Relaxed surfaces of LiY2O9Sr6 (P-31m)

Miller indices refer to the conventional cell with roughly a = 6.1 Å, c = 8.7 Å. A slab's termination, or an adsorbate's site, needn't be the most stable one. Unless it was free, the lattice is the bulk crystal's, which may come from another functional.

A (2-1-12) slab (5 Li, 45 O, 30 Sr and 10 Y atoms), relaxed in r2SCAN with the first 18 atoms held:
90
Lattice="10.5473 0 0 0 10.6591 0 0 0 25.7072" pbc="T T F"
O 1.855 8.832 12.698
O 8.692 8.832 12.698
Sr 3.54 0.047 12.817
Sr 7.007 0.047 12.817
O 5.274 8.735 12.837
Sr 0 0.022 12.852
O 1.758 1.851 12.854
O 5.274 1.851 12.854
O 8.789 1.851 12.854
Sr 0 3.679 12.855
Sr 3.54 3.655 12.89
Sr 7.007 3.655 12.89
O 5.274 5.625 12.871
Li 0 7.18 12.854
Y 3.516 7.18 12.854
Y 7.032 7.18 12.854
O 1.855 5.529 13.009
O 8.692 5.529 13.009
Sr 0 3.423 7.541
Sr 3.528 3.617 7.527
Sr 7.019 3.617 7.527
Sr 0 7.15 7.53
Sr 3.539 7.18 7.47
Sr 7.009 7.18 7.47
O 1.752 5.36 7.837
O 8.795 5.36 7.837
O 5.274 1.496 7.929
O 2.045 1.723 7.911
O 8.502 1.723 7.911
O 5.274 5.445 7.869
Y 3.49 10.656 7.947
Y 7.057 10.656 7.947
O 1.86 8.992 8.131
O 8.687 8.992 8.131
O 5.274 9.092 8.089
Li 0 10.239 8.289
Li 5.274 9.061 10.064
O 0 7.346 10.226
O 3.413 10.581 10.2
O 7.134 10.581 10.2
Sr 1.741 1.825 10.278
Sr 8.806 1.825 10.278
Sr 5.274 1.878 10.31
O 0 3.574 10.286
Sr 1.729 5.378 10.252
Sr 8.818 5.378 10.252
Sr 5.274 5.528 10.266
Y 1.772 8.831 10.349
Y 8.775 8.831 10.349
O 3.53 3.632 10.364
O 7.017 3.632 10.364
O 0 10.429 10.355
O 3.343 7.215 10.563
O 7.204 7.215 10.563
O 3.343 7.145 15.144
O 7.204 7.145 15.144
O 3.53 0.069 15.343
O 7.017 0.069 15.343
O 0 0.127 15.422
Sr 5.274 1.824 15.398
Sr 1.741 1.876 15.429
Sr 8.806 1.876 15.429
O 0 3.931 15.352
Y 1.772 5.53 15.358
Y 8.775 5.53 15.358
Sr 5.274 8.833 15.442
O 3.413 3.779 15.507
O 7.134 3.779 15.507
O 0 7.015 15.481
Sr 1.729 8.983 15.456
Sr 8.818 8.983 15.456
Li 5.274 5.299 15.643
Li 0 4.121 17.418
O 5.274 5.268 17.618
O 1.86 5.368 17.576
O 8.687 5.368 17.576
O 2.045 1.978 17.796
O 8.502 1.978 17.796
O 5.274 2.205 17.779
Y 3.49 3.704 17.76
Y 7.057 3.704 17.76
O 5.274 8.916 17.838
O 1.752 9 17.87
O 8.795 9 17.87
Sr 3.528 0.084 18.181
Sr 7.019 0.084 18.181
Sr 0 0.278 18.166
Sr 0 7.211 18.178
Sr 3.539 7.181 18.237
Sr 7.009 7.181 18.237

A (10-11) slab (6 Li, 54 O, 36 Sr and 12 Y atoms), relaxed in r2SCAN with the first 42 atoms held:
108
Lattice="10.6591 0 0 3.4789 11.6715 0 0 0 28.952" pbc="T T F"
Li 5.441 1.555 12.218
Sr 2.511 3.473 12.219
Sr 10.11 5.474 12.216
Li 7.18 7.391 12.218
Sr 4.251 9.308 12.219
Sr 11.849 11.31 12.216
O 7.608 5.028 12.872
O 9.347 10.864 12.872
O 10.77 3.144 12.97
O 12.51 8.98 12.97
O 3.177 1.112 13.153
O 4.917 6.948 13.153
Sr 8.37 2.771 13.701
Y 5.441 4.733 13.723
Sr 10.11 8.606 13.701
Y 7.18 10.568 13.723
Sr 0.747 0.821 13.767
Sr 2.487 6.657 13.767
O 9.031 0.485 14.476
O 5.868 2.546 14.461
O 3.274 4.261 14.491
O 10.77 6.321 14.476
O 7.608 8.382 14.461
O 5.013 10.096 14.491
Sr 6.655 0.149 15.185
Y 3.701 2.074 15.229
Sr 8.395 5.985 15.185
Y 5.441 7.91 15.229
Sr 11.431 4.036 15.251
Sr 13.17 9.872 15.251
O 5.965 5.694 15.799
O 7.704 11.53 15.799
O 9.031 3.662 15.981
O 10.77 9.498 15.981
O 1.534 1.778 16.08
O 3.274 7.614 16.08
Sr 9.692 1.333 16.735
Sr 6.631 3.334 16.733
Li 3.701 5.251 16.734
Sr 11.431 7.168 16.735
Sr 8.37 9.169 16.733
Li 5.441 11.087 16.734
Sr 0.448 1.092 7.039
Sr 5.818 5.073 7.499
Li 10.055 8.849 8.149
O 3.735 4.954 8.524
O 4.961 11.178 8.457
O 9.204 1.074 8.594
Sr 5.88 8.953 8.635
Sr 12.012 5.003 8.722
O 10.769 7.165 8.698
O 6.375 3.089 8.832
Sr 3.963 2.606 8.859
O 8.299 8.919 8.894
Sr 13.437 10.538 9.157
Y 7.114 1.081 9.334
Y 8.767 6.816 9.447
O 6.593 6.149 9.65
O 1.856 2.692 10.023
O 3.71 8.478 10.03
O 10.97 10.46 10.019
O 4.98 0.558 10.076
O 9.192 4.685 10.159
Sr 2.394 0.318 10.548
Sr 10.16 2.352 10.461
Sr 4.243 6.15 10.538
Sr 11.912 8.042 10.594
Y 7.042 4.154 10.686
Y 8.786 10.1 10.69
O 7.677 1.952 11.313
O 9.294 7.758 11.442
O 1.852 5.833 11.497
O 3.535 11.621 11.512
O 6.693 9.863 11.632
O 4.991 3.976 11.694
O 4.189 2.78 17.32
O 5.891 8.666 17.258
O 7.347 1.021 17.44
O 1.587 4.884 17.51
O 9.03 6.809 17.455
O 3.205 10.69 17.639
Y 2.095 2.542 18.262
Y 3.839 8.488 18.266
Sr 5.009 0.652 18.403
Sr 9.628 4.6 18.358
Sr 6.639 6.492 18.414
Sr 11.38 10.29 18.491
O 12.349 7.957 18.793
O 2.423 0.412 18.876
O 10.571 2.183 18.933
O 7.171 4.164 18.922
O 9.026 9.95 18.929
O 4.288 6.493 19.302
Y 2.115 5.826 19.504
Y 3.767 11.561 19.618
Sr 8.104 2.104 19.795
O 2.582 3.723 20.057
O 4.507 9.553 20.12
Sr 6.918 10.037 20.093
Sr 9.529 7.639 20.23
Sr 5.002 3.689 20.317
O 10.772 5.477 20.254
O 7.146 7.689 20.428
O 12.336 11.568 20.358
O 5.921 1.464 20.495
Li 11.486 3.793 20.803
Sr 5.064 7.569 21.453
Sr 10.434 11.55 21.913

A (2-1-11) slab (4 Li, 36 O, 24 Sr and 8 Y atoms), relaxed in r2SCAN with the first 27 atoms held:
72
Lattice="10.5473 0 0 5.2736 9.2631 0 0 0 26.7428" pbc="T T F"
O 10.547 5.769 11.447
O 3.418 5.713 11.607
O 7.129 5.713 11.607
Sr 5.274 3.891 11.957
Sr 8.814 3.877 11.998
Sr 12.28 3.877 11.998
O 3.516 2.13 12.449
O 7.032 2.13 12.449
O 10.547 2.13 12.449
Sr 1.733 0.383 12.901
Sr 5.274 0.369 12.941
Sr 8.814 0.383 12.901
O 8.692 7.809 13.292
O 12.403 7.809 13.292
O 5.274 7.753 13.451
Y 7.032 6.261 13.887
Li 10.547 6.261 13.887
Y 14.063 6.261 13.887
O 5.274 4.768 14.323
O 8.692 4.713 14.482
O 12.403 4.713 14.482
Sr 10.547 2.89 14.833
Sr 3.54 2.876 14.873
Sr 7.007 2.876 14.873
O 1.758 1.129 15.325
O 5.274 1.129 15.325
O 8.789 1.129 15.325
O 10.547 0.046 8.005
Y 6.934 8.054 8.389
Y 14.161 8.054 8.389
Li 10.547 7.984 8.688
Sr 3.523 4.753 8.864
Sr 7.024 4.753 8.864
Sr 10.547 4.928 8.872
O 8.691 6.64 8.927
O 12.403 6.64 8.927
O 5.274 6.655 8.984
O 8.783 3.258 9.625
O 12.312 3.258 9.625
O 5.274 3.261 9.67
Sr 10.547 1.537 9.834
Sr 3.566 1.498 9.874
Sr 6.982 1.498 9.874
O 7.279 8.895 10.375
O 13.816 8.895 10.375
O 10.547 8.723 10.606
Li 5.274 6.847 11.071
Y 8.801 7.223 11.088
Y 12.294 7.223 11.088
O 7.026 6.8 16.011
O 14.069 6.8 16.011
Sr 5.274 8.607 15.958
Sr 8.804 8.638 15.975
Sr 12.29 8.638 15.975
Li 5.274 5.47 16.262
O 10.547 6.841 16.326
Y 8.716 5.301 16.888
Y 12.378 5.301 16.888
O 3.335 3.596 17.148
O 7.212 3.596 17.148
O 10.547 3.756 17.129
Sr 1.731 1.962 17.886
Sr 8.816 1.962 17.886
Sr 5.274 2.114 17.92
O 10.547 0.089 18.255
O 3.497 0.302 18.262
O 7.05 0.302 18.262
O 8.612 6.39 18.695
O 12.482 6.39 18.695
Sr 10.547 7.681 18.883
Sr 7.134 8.018 19.254
Sr 13.96 8.018 19.254

A (0001) slab (4 Li, 36 O, 24 Sr and 8 Y atoms), relaxed in r2SCAN with the first 36 atoms held:
72
Lattice="6.0895 0 0 0 10.5473 0 0 0 32.8968" pbc="T T F"
O 3.947 0 12.309
O 1.071 1.855 12.309
O 4.116 3.418 12.309
O 0.902 5.274 12.309
O 4.116 7.129 12.309
O 1.071 8.692 12.309
Li 0 0 13.576
Y 3.045 1.758 13.576
Y 0 3.516 13.576
Li 3.045 5.274 13.576
Y 0 7.032 13.576
Y 3.045 8.789 13.576
O 2.142 0 14.842
O 5.018 1.855 14.842
O 1.974 3.418 14.842
O 5.187 5.274 14.842
O 1.974 7.129 14.842
O 5.018 8.692 14.842
Sr 4.088 0 16.448
Sr 1.001 1.733 16.448
Sr 4.045 3.54 16.448
Sr 1.043 5.274 16.448
Sr 4.045 7.007 16.448
Sr 1.001 8.814 16.448
O 0 0 17.95
O 3.045 1.758 17.95
O 0 3.516 17.95
O 3.045 5.274 17.95
O 0 7.032 17.95
O 3.045 8.789 17.95
Sr 2.001 0 19.451
Sr 5.089 1.733 19.451
Sr 2.044 3.54 19.451
Sr 5.046 5.274 19.451
Sr 2.044 7.007 19.451
Sr 5.089 8.814 19.451
Sr 4.038 0.005 7.764
Sr 0.975 8.487 7.821
Sr 4.202 3.701 7.853
O 5.986 10.327 9.142
O 3.229 1.746 9.166
O 2.924 8.955 9.199
O 3.152 5.126 9.32
O 5.903 3.485 9.393
O 0.121 7.162 9.458
Sr 1.958 3.483 10.438
Sr 1.905 0.054 10.56
Sr 5.116 5.342 10.612
Sr 2.149 6.919 10.568
Sr 5.105 1.699 10.656
Sr 5.014 8.775 10.651
O 1.05 1.889 20.933
O 0.851 5.266 20.937
O 1.137 8.654 20.935
O 3.927 10.526 20.932
O 4.101 3.42 20.989
O 4.161 7.108 20.968
Li 0.168 0.377 22.133
Y 6.008 3.526 22.345
Li 3.394 5.863 22.287
Y 3.038 1.786 22.449
Y 0.168 7.11 22.355
Y 3.09 8.896 22.406
O 1.946 0.049 23.236
O 5.095 1.707 23.227
O 2.236 6.93 23.437
O 4.955 8.49 23.477
O 5.47 5.416 23.589
O 1.631 3.039 23.714
Sr 0.552 1.031 24.861
Sr 1.388 5.032 24.969
Sr 4.267 7.102 25.16
